Relaxed structures: Cr(110) on TiO2(101) (rutile structure)

The metal film is strained to fit the substrate, and the learned potential PET-MAD placed it. DFT then relaxed the substrate's upper half and the film's two nearest planes, with the rest of the film rigid.

The substrate's slab alone (48 O and 24 Ti atoms), relaxed in r2SCAN+rVV10:
72
Lattice="-5.4516 0 0 0 -13.75 0 0 0 27.4637" pbc="T T F"
O -4.374 -10.49 5.5
O -1.648 -10.135 5.5
O -4.374 -5.907 5.5
O -1.648 -5.551 5.5
O -4.374 -1.323 5.5
O -1.648 -0.968 5.5
Ti -0.374 -11.217 6.308
Ti -3.099 -9.409 6.308
Ti -0.374 -6.633 6.308
Ti -3.099 -4.825 6.308
Ti -0.374 -2.05 6.308
Ti -3.099 -0.242 6.308
O -4.751 -12.844 6.947
O -2.025 -12.364 6.947
O -4.751 -8.261 6.947
O -2.025 -7.781 6.947
O -4.751 -3.677 6.947
O -2.025 -3.198 6.947
O -0.508 -10.54 7.987
O -3.234 -10.084 7.987
O -0.508 -5.957 7.987
O -3.234 -5.501 7.987
O -0.508 -1.374 7.987
O -3.234 -0.918 7.987
Ti -4.836 -13.593 8.648
Ti -2.11 -11.615 8.649
Ti -4.836 -9.01 8.648
Ti -2.11 -7.032 8.649
Ti -4.836 -4.426 8.648
Ti -2.11 -2.449 8.649
O -0.896 -12.853 9.462
O -3.622 -12.355 9.462
O -0.896 -8.27 9.462
O -3.622 -7.772 9.462
O -0.896 -3.686 9.462
O -3.622 -3.189 9.462
O -2.087 -10.569 10.417
O -4.813 -10.056 10.417
O -2.087 -5.986 10.417
O -4.813 -5.472 10.417
O -2.087 -1.403 10.417
O -4.813 -0.889 10.417
Ti -3.609 -11.301 11.237
Ti -0.883 -9.324 11.237
Ti -3.609 -6.717 11.237
Ti -0.883 -4.74 11.237
Ti -3.609 -2.134 11.237
Ti -0.883 -0.157 11.237
O -2.482 -12.833 11.9
O -5.208 -12.375 11.9
O -2.482 -8.25 11.9
O -5.208 -7.791 11.9
O -2.482 -3.667 11.9
O -5.208 -3.208 11.9
O -3.692 -10.552 12.939
O -0.966 -10.073 12.939
O -3.692 -5.969 12.939
O -0.966 -5.489 12.939
O -3.692 -1.385 12.939
O -0.966 -0.906 12.939
Ti -2.616 -13.508 13.58
Ti -5.341 -11.7 13.58
Ti -2.616 -8.925 13.58
Ti -5.341 -7.117 13.58
Ti -2.616 -4.341 13.58
Ti -5.341 -2.533 13.58
O -4.068 -12.782 14.387
O -1.342 -12.426 14.387
O -4.068 -8.198 14.387
O -1.342 -7.843 14.387
O -4.068 -3.615 14.387
O -1.342 -3.26 14.387

The strained film alone (48 Cr atoms), relaxed in r2SCAN+rVV10:
48
Lattice="-5.4516 0 0 0 -13.75 0 0 0 27.4637" pbc="T T F"
Cr -4.767 -11.686 16.568
Cr -2.041 -11.686 16.568
Cr -3.858 -9.394 16.568
Cr -1.132 -9.394 16.568
Cr -2.95 -7.103 16.568
Cr -0.224 -7.103 16.568
Cr -4.767 -4.811 16.568
Cr -2.041 -4.811 16.568
Cr -3.858 -2.519 16.568
Cr -1.132 -2.519 16.568
Cr -2.95 -0.228 16.568
Cr -0.224 -0.228 16.568
Cr -3.858 -12.832 18.645
Cr -1.132 -12.832 18.645
Cr -2.949 -10.54 18.645
Cr -0.224 -10.54 18.645
Cr -4.766 -8.248 18.645
Cr -2.041 -8.248 18.645
Cr -3.858 -5.957 18.645
Cr -1.132 -5.957 18.645
Cr -2.949 -3.665 18.645
Cr -0.224 -3.665 18.645
Cr -4.766 -1.373 18.645
Cr -2.041 -1.373 18.645
Cr -4.766 -11.686 20.728
Cr -2.041 -11.686 20.728
Cr -3.858 -9.394 20.728
Cr -1.132 -9.394 20.728
Cr -2.949 -7.102 20.728
Cr -0.223 -7.102 20.728
Cr -4.766 -4.811 20.728
Cr -2.041 -4.811 20.728
Cr -3.858 -2.519 20.728
Cr -1.132 -2.519 20.728
Cr -2.949 -0.227 20.728
Cr -0.223 -0.227 20.728
Cr -3.858 -12.831 22.81
Cr -1.132 -12.832 22.81
Cr -2.949 -10.54 22.81
Cr -0.223 -10.54 22.81
Cr -4.766 -8.248 22.81
Cr -2.041 -8.248 22.81
Cr -3.858 -5.956 22.81
Cr -1.132 -5.957 22.81
Cr -2.949 -3.665 22.81
Cr -0.223 -3.665 22.81
Cr -4.766 -1.373 22.81
Cr -2.041 -1.373 22.81
